Relaxed structures from a DFT study of these cases:
- MoCl5 adsorbed on a full inhibitor layer of ethanol (bound by EtOH → C2H5O* + ½ H2; 6.7 per nm²) on bare TiN(100)
- the reaction MoCl5 → MoCl4* + Cl* at a full inhibitor layer of ethanol (bound by EtOH → C2H5O* + ½ H2; 6.7 per nm²) on bare TiN(100)
- the reaction [C2H5O]* + MoCl5 → Cl* + [C2H5O]MoCl4 at a full inhibitor layer of ethanol (bound by EtOH → C2H5O* + ½ H2; 6.7 per nm²) on bare TiN(100)
- MoCl5 adsorbed on a full inhibitor layer of ethanol (bound by EtOH → C2H5O* + ½ H2; 6.7 per nm²), less one molecule per cell, on bare TiN(100)
- the reaction MoCl5 → MoCl4* + Cl* at a full inhibitor layer of ethanol (bound by EtOH → C2H5O* + ½ H2; 6.7 per nm²), less one molecule per cell, on bare TiN(100)
- the reaction [C2H5O]* + MoCl5 → Cl* + [C2H5O]MoCl4 at a full inhibitor layer of ethanol (bound by EtOH → C2H5O* + ½ H2; 6.7 per nm²), less one molecule per cell, on bare TiN(100)

They can include metastable forms and reference structures, such as a clean host or a free molecule. Learned potentials proposed many of the starting structures, and made any amorphous part.

A slab (C22Cl5H55MoN80O11Ti80, net moment 2.7 μB), relaxed in r2SCAN+rVV10 with the first 80 atoms held:
254
Lattice="13.3585 0 0 0 13.3585 0 0 0 27.5" pbc="T T F"
N 0 0 6
N 6.679 0 6
Ti 4.676 0.668 6
Ti 11.355 0.668 6
N 2.672 1.336 6
N 9.351 1.336 6
Ti 0.668 2.004 6
Ti 7.347 2.004 6
N 5.343 2.672 6
N 12.023 2.672 6
Ti 3.34 3.34 6
Ti 10.019 3.34 6
N 1.336 4.008 6
N 8.015 4.008 6
Ti 6.011 4.676 6
Ti 12.691 4.676 6
N 4.008 5.343 6
N 10.687 5.343 6
Ti 2.004 6.011 6
Ti 8.683 6.011 6
N 0 6.679 6
N 6.679 6.679 6
Ti 4.676 7.347 6
Ti 11.355 7.347 6
N 2.672 8.015 6
N 9.351 8.015 6
Ti 0.668 8.683 6
Ti 7.347 8.683 6
N 5.343 9.351 6
N 12.023 9.351 6
Ti 3.34 10.019 6
Ti 10.019 10.019 6
N 1.336 10.687 6
N 8.015 10.687 6
Ti 6.011 11.355 6
Ti 12.691 11.355 6
N 4.008 12.023 6
N 10.687 12.023 6
Ti 2.004 12.691 6
Ti 8.683 12.691 6
Ti 0 0 8.112
Ti 6.679 0 8.112
N 4.676 0.668 8.112
N 11.355 0.668 8.112
Ti 2.672 1.336 8.112
Ti 9.351 1.336 8.112
N 0.668 2.004 8.112
N 7.347 2.004 8.112
Ti 5.343 2.672 8.112
Ti 12.023 2.672 8.112
N 3.34 3.34 8.112
N 10.019 3.34 8.112
Ti 1.336 4.008 8.112
Ti 8.015 4.008 8.112
N 6.011 4.676 8.112
N 12.691 4.676 8.112
Ti 4.008 5.343 8.112
Ti 10.687 5.343 8.112
N 2.004 6.011 8.112
N 8.683 6.011 8.112
Ti 0 6.679 8.112
Ti 6.679 6.679 8.112
N 4.676 7.347 8.112
N 11.355 7.347 8.112
Ti 2.672 8.015 8.112
Ti 9.351 8.015 8.112
N 0.668 8.683 8.112
N 7.347 8.683 8.112
Ti 5.343 9.351 8.112
Ti 12.023 9.351 8.112
N 3.34 10.019 8.112
N 10.019 10.019 8.112
Ti 1.336 10.687 8.112
Ti 8.015 10.687 8.112
N 6.011 11.355 8.112
N 12.691 11.355 8.112
Ti 4.008 12.023 8.112
Ti 10.687 12.023 8.112
N 2.004 12.691 8.112
N 8.683 12.691 8.112
Ti 4.667 0.638 10.222
Ti 11.364 0.723 10.236
Ti 0.679 1.994 10.243
Ti 7.374 1.999 10.236
Ti 3.324 3.329 10.232
Ti 10.015 3.357 10.243
N 1.328 4.017 10.239
Ti 12.654 4.639 10.234
Ti 6.013 4.709 10.225
Ti 2.04 6.033 10.222
Ti 8.672 5.968 10.23
N 0.001 6.667 10.235
Ti 4.663 7.317 10.218
Ti 11.35 7.359 10.218
N 9.345 8.005 10.233
Ti 0.663 8.684 10.216
Ti 7.345 8.675 10.217
N 5.342 9.349 10.24
N 12.022 9.35 10.24
Ti 3.335 10.013 10.217
Ti 10.022 10.023 10.217
N 1.339 10.701 10.235
N 8.016 10.679 10.246
Ti 12.688 11.334 10.224
Ti 6.027 11.381 10.214
N 10.689 12.037 10.24
Ti 2.025 12.734 10.224
Ti 8.658 12.674 10.22
N 6.68 0.005 10.256
N 2.676 1.341 10.255
N 9.358 1.335 10.266
N 5.347 2.669 10.25
N 12.024 2.676 10.279
N 8.01 3.998 10.262
N 4.007 5.335 10.262
N 10.681 5.347 10.269
N 6.678 6.68 10.26
N 2.671 8.021 10.25
N 4.009 12.016 10.262
N -0.001 13.355 10.253
Ti 5.33 2.666 12.212
Ti 1.347 3.974 12.244
Ti 13.352 6.694 12.202
Ti 9.357 8.038 12.207
Ti 5.343 9.345 12.206
Ti 1.321 10.684 12.212
Ti 10.699 12.001 12.219
Ti 13.349 0.04 12.34
N 4.682 0.672 12.302
N 11.365 0.68 12.3
N 0.681 2.013 12.328
N 7.338 1.996 12.301
N 3.341 3.327 12.318
N 10.024 3.348 12.321
N 5.995 4.666 12.299
N 12.689 4.69 12.334
N 1.985 6.028 12.31
N 8.664 6.021 12.288
N 4.67 7.369 12.302
N 11.36 7.371 12.29
N 0.659 8.689 12.297
N 7.344 8.681 12.294
N 3.333 10.008 12.286
N 10.035 10.013 12.304
N 6.023 11.322 12.277
N 12.688 11.339 12.297
N 2.006 12.689 12.316
N 8.703 12.669 12.279
Ti 9.387 1.333 12.363
Ti 3.999 12.015 12.532
Ti 12.029 2.714 12.591
Ti 7.979 3.976 12.634
Ti 3.988 5.364 12.554
Ti 10.66 5.365 12.566
Ti 6.693 6.681 12.583
Ti 2.664 8.045 12.587
Ti 12.028 9.352 12.619
Ti 8.017 10.658 12.58
Ti 6.709 13.334 12.56
Ti 2.703 1.324 12.693
H 1.415 4.512 14.312
O 10.575 5.677 14.339
O 4.079 11.768 14.322
O 6.716 13.32 14.329
O 7.895 3.946 14.387
O 3.962 5.304 14.351
O 6.682 6.826 14.38
O 2.537 8.072 14.388
O 12.123 9.386 14.407
O 8.153 10.606 14.353
O 2.808 1.29 14.459
O 12.166 2.874 14.544
H 4.43 9.796 14.709
Cl 13.115 13.254 14.74
Cl 9.546 1.173 14.783
H 12.481 4.897 14.824
H 10.725 7.657 14.841
H 1.317 2.819 14.946
C 0.992 3.846 15.087
H 9.13 6.903 15.093
H 6.519 8.716 15.129
C 4.685 10.788 15.124
H 5.774 10.921 15.076
H 10.033 10.884 15.122
H 4.422 3.508 15.204
C 12.853 3.955 15.219
C 10.215 6.747 15.187
H 0.721 7.5 15.152
H 5.682 4.759 15.264
H 2.057 6.332 15.315
H 5.085 7.673 15.321
H 0.498 9.964 15.327
H 5.116 0.415 15.45
H 6.371 1.667 15.37
C 4.609 4.581 15.367
C 1.797 7.391 15.376
C 6.183 7.698 15.37
C 8.982 11.015 15.422
C 6.191 0.589 15.468
C 12.77 10.016 15.499
H 12.486 11.067 15.507
H 8.818 12.078 15.593
C 8.236 4.287 15.712
H 3.296 13.159 15.738
C 2.77 0.753 15.777
H 9.312 4.148 15.808
H 8 5.345 15.828
H 1.729 0.551 16.02
H 1.471 4.209 15.996
Mo 11.652 1.377 16.141
H 12.571 3.912 16.271
H 8.944 9.154 16.502
C 10.597 6.476 16.629
H 3.104 10.764 16.587
C 4.19 10.848 16.555
H 4.388 1.923 16.665
H 6.453 3.47 16.653
C 4.128 4.996 16.743
H 11.676 6.341 16.719
C 8.687 10.203 16.661
C 6.791 0.064 16.755
H 7.859 0.269 16.824
C 3.342 1.67 16.833
H 7.899 2.445 16.772
C 7.534 3.467 16.77
C 6.664 7.327 16.76
H 7.747 7.41 16.842
C 2.1 7.924 16.759
C 12.394 9.392 16.82
H 6.643 12.345 16.834
H 2.758 2.582 16.917
H 3.071 4.78 16.889
H 4.275 6.064 16.89
H 3.174 7.894 16.946
H 12.684 8.344 16.879
H 1.763 8.952 16.878
H 7.625 10.26 16.913
H 10.121 5.58 17.02
H 6.379 6.311 17.027
H 11.319 9.472 16.976
H 4.48 11.783 17.035
H 4.618 10.025 17.133
H 10.316 7.326 17.253
Cl 11.018 12.823 17.349
Cl 0.174 1.709 17.532
H 4.681 4.464 17.519
H 1.605 7.311 17.516
H 6.224 8.008 17.493
H 9.263 10.588 17.503
H 6.298 0.538 17.607
Cl 10.541 2.853 17.587
H 12.883 9.942 17.627
H 7.775 3.894 17.746
H 3.264 1.156 17.794

A slab (C20ClH50N80O10Ti80), relaxed in r2SCAN+rVV10 with the first 80 atoms held:
241
Lattice="13.3585 0 0 0 13.3585 0 0 0 27.5" pbc="T T F"
N 0 0 6
N 6.679 0 6
Ti 4.676 0.668 6
Ti 11.355 0.668 6
N 2.672 1.336 6
N 9.351 1.336 6
Ti 0.668 2.004 6
Ti 7.347 2.004 6
N 5.343 2.672 6
N 12.023 2.672 6
Ti 3.34 3.34 6
Ti 10.019 3.34 6
N 1.336 4.008 6
N 8.015 4.008 6
Ti 6.011 4.676 6
Ti 12.691 4.676 6
N 4.008 5.343 6
N 10.687 5.343 6
Ti 2.004 6.011 6
Ti 8.683 6.011 6
N 0 6.679 6
N 6.679 6.679 6
Ti 4.676 7.347 6
Ti 11.355 7.347 6
N 2.672 8.015 6
N 9.351 8.015 6
Ti 0.668 8.683 6
Ti 7.347 8.683 6
N 5.343 9.351 6
N 12.023 9.351 6
Ti 3.34 10.019 6
Ti 10.019 10.019 6
N 1.336 10.687 6
N 8.015 10.687 6
Ti 6.011 11.355 6
Ti 12.691 11.355 6
N 4.008 12.023 6
N 10.687 12.023 6
Ti 2.004 12.691 6
Ti 8.683 12.691 6
Ti 0 0 8.112
Ti 6.679 0 8.112
N 4.676 0.668 8.112
N 11.355 0.668 8.112
Ti 2.672 1.336 8.112
Ti 9.351 1.336 8.112
N 0.668 2.004 8.112
N 7.347 2.004 8.112
Ti 5.343 2.672 8.112
Ti 12.023 2.672 8.112
N 3.34 3.34 8.112
N 10.019 3.34 8.112
Ti 1.336 4.008 8.112
Ti 8.015 4.008 8.112
N 6.011 4.676 8.112
N 12.691 4.676 8.112
Ti 4.008 5.343 8.112
Ti 10.687 5.343 8.112
N 2.004 6.011 8.112
N 8.683 6.011 8.112
Ti 0 6.679 8.112
Ti 6.679 6.679 8.112
N 4.676 7.347 8.112
N 11.355 7.347 8.112
Ti 2.672 8.015 8.112
Ti 9.351 8.015 8.112
N 0.668 8.683 8.112
N 7.347 8.683 8.112
Ti 5.343 9.351 8.112
Ti 12.023 9.351 8.112
N 3.34 10.019 8.112
N 10.019 10.019 8.112
Ti 1.336 10.687 8.112
Ti 8.015 10.687 8.112
N 6.011 11.355 8.112
N 12.691 11.355 8.112
Ti 4.008 12.023 8.112
Ti 10.687 12.023 8.112
N 2.004 12.691 8.112
N 8.683 12.691 8.112
Ti 4.668 0.64 10.224
Ti 11.317 0.686 10.218
Ti 0.701 1.992 10.208
Ti 7.379 1.992 10.245
N 12.019 2.674 10.243
Ti 3.342 3.338 10.22
Ti 9.988 3.365 10.229
N 1.33 4.019 10.236
Ti 6.028 4.707 10.228
Ti 12.653 4.682 10.216
Ti 2.043 6.036 10.211
Ti 8.682 5.974 10.234
N 0.004 6.675 10.231
Ti 4.668 7.316 10.22
Ti 11.349 7.363 10.223
N 9.346 8.008 10.238
Ti 0.666 8.679 10.217
Ti 7.345 8.674 10.223
N 5.344 9.349 10.245
Ti 3.338 10.011 10.221
Ti 10.015 10.03 10.222
N 1.34 10.695 10.229
Ti 12.685 11.321 10.216
Ti 6.021 11.384 10.222
N 10.681 12.028 10.235
Ti 2.046 12.715 10.206
Ti 8.651 12.678 10.226
N 13.357 13.352 10.234
N 6.676 0.007 10.27
N 2.681 1.341 10.257
N 9.349 1.335 10.277
N 5.354 2.669 10.253
N 8.006 4 10.269
N 4.014 5.335 10.265
N 10.683 5.35 10.268
N 6.683 6.681 10.266
N 2.675 8.021 10.258
N 12.02 9.35 10.256
N 8.011 10.681 10.256
N 4.014 12.014 10.266
Ti 13.357 0.016 12.206
Ti 5.335 2.67 12.218
Ti 12.019 2.675 12.224
Ti 1.335 3.993 12.207
Ti 13.352 6.687 12.206
Ti 9.36 8.032 12.212
Ti 5.34 9.346 12.21
Ti 1.331 10.68 12.205
Ti 10.696 12.022 12.218
N 4.664 0.681 12.313
N 11.386 0.658 12.302
N 0.648 2.011 12.323
N 7.342 2 12.325
N 3.331 3.329 12.304
N 10.035 3.349 12.317
N 6.01 4.663 12.303
N 12.706 4.673 12.336
N 1.986 6.011 12.312
N 8.689 6.019 12.317
N 4.671 7.358 12.313
N 11.362 7.37 12.31
N 0.661 8.688 12.298
N 7.346 8.684 12.303
N 3.334 10.006 12.306
N 10.028 10.017 12.312
N 6.012 11.328 12.303
N 12.698 11.372 12.332
N 1.988 12.688 12.305
N 8.692 12.677 12.307
Ti 9.377 1.327 12.444
Ti 3.988 5.356 12.536
Ti 3.988 12.025 12.547
Ti 2.664 1.346 12.559
Ti 8.004 3.985 12.644
Ti 10.703 5.352 12.584
Ti 6.696 6.672 12.577
Ti 2.664 8.025 12.566
Ti 12.031 9.369 12.565
Ti 8.011 10.665 12.585
Ti 6.69 13.345 12.585
O 6.593 0.036 14.367
O 2.477 1.288 14.38
O 7.965 3.981 14.419
O 3.982 5.173 14.35
O 10.786 5.6 14.377
O 6.665 6.808 14.38
O 2.519 7.974 14.38
O 12.17 9.499 14.391
O 8.124 10.627 14.378
O 3.966 11.855 14.353
H 4.41 3.191 14.677
H 0.551 0.712 14.814
Cl 9.714 1.249 14.781
H 11.119 7.559 14.878
H 4.222 9.893 14.878
H 0.706 10.003 15.006
H 1.819 6.186 15.077
H 0.66 7.543 15.127
H 4.964 7.645 15.137
H 6.406 8.702 15.103
H 9.994 11.039 15.104
H 12.86 11.309 15.058
H 1.826 12.853 15.097
C 1.588 0.563 15.183
C 4.55 4.178 15.158
H 5.627 4.367 15.234
C 13.007 10.233 15.241
H 4.935 0.731 15.324
H 6.341 1.828 15.296
C 10.591 6.678 15.261
H 9.516 6.922 15.289
C 1.717 7.26 15.284
C 6.05 7.678 15.299
C 4.443 10.902 15.263
H 5.535 11.008 15.343
C 6.029 0.781 15.414
C 8.939 11.102 15.419
H 8.705 12.157 15.587
H 9.535 4.132 15.684
C 8.458 4.308 15.695
H 8.278 5.377 15.845
H 2.815 3.966 16.408
C 3.888 4.133 16.519
H 9.032 9.241 16.507
H 2.695 10.926 16.521
C 1.662 1.006 16.63
H 12.165 6.128 16.622
C 3.774 11.069 16.614
H 1.361 2.049 16.734
H 8.048 2.452 16.7
C 11.097 6.358 16.653
C 6.38 7.287 16.726
C 2.132 7.554 16.711
C 12.72 9.911 16.694
C 8.727 10.277 16.672
C 6.487 0.255 16.759
C 7.828 3.511 16.817
H 7.571 0.333 16.851
H 6.748 3.652 16.873
H 6.061 6.262 16.926
H 3.179 7.279 16.854
H 7.453 7.357 16.913
H 2.02 8.615 16.938
H 12.889 8.852 16.896
H 11.682 10.146 16.932
H 6.206 12.566 16.88
H 2.684 0.903 16.999
H 7.673 10.286 16.958
H 3.955 12.067 17.014
H 4.299 3.316 17.117
H 4.039 5.07 17.058
H 10.577 5.503 17.086
H 1.004 0.392 17.248
H 10.951 7.221 17.307
H 4.157 10.332 17.324
H 1.524 6.98 17.415
H 5.869 7.953 17.426
H 0.01 10.497 17.351
H 9.311 10.685 17.5
H 6.028 0.832 17.566
H 8.259 3.849 17.764
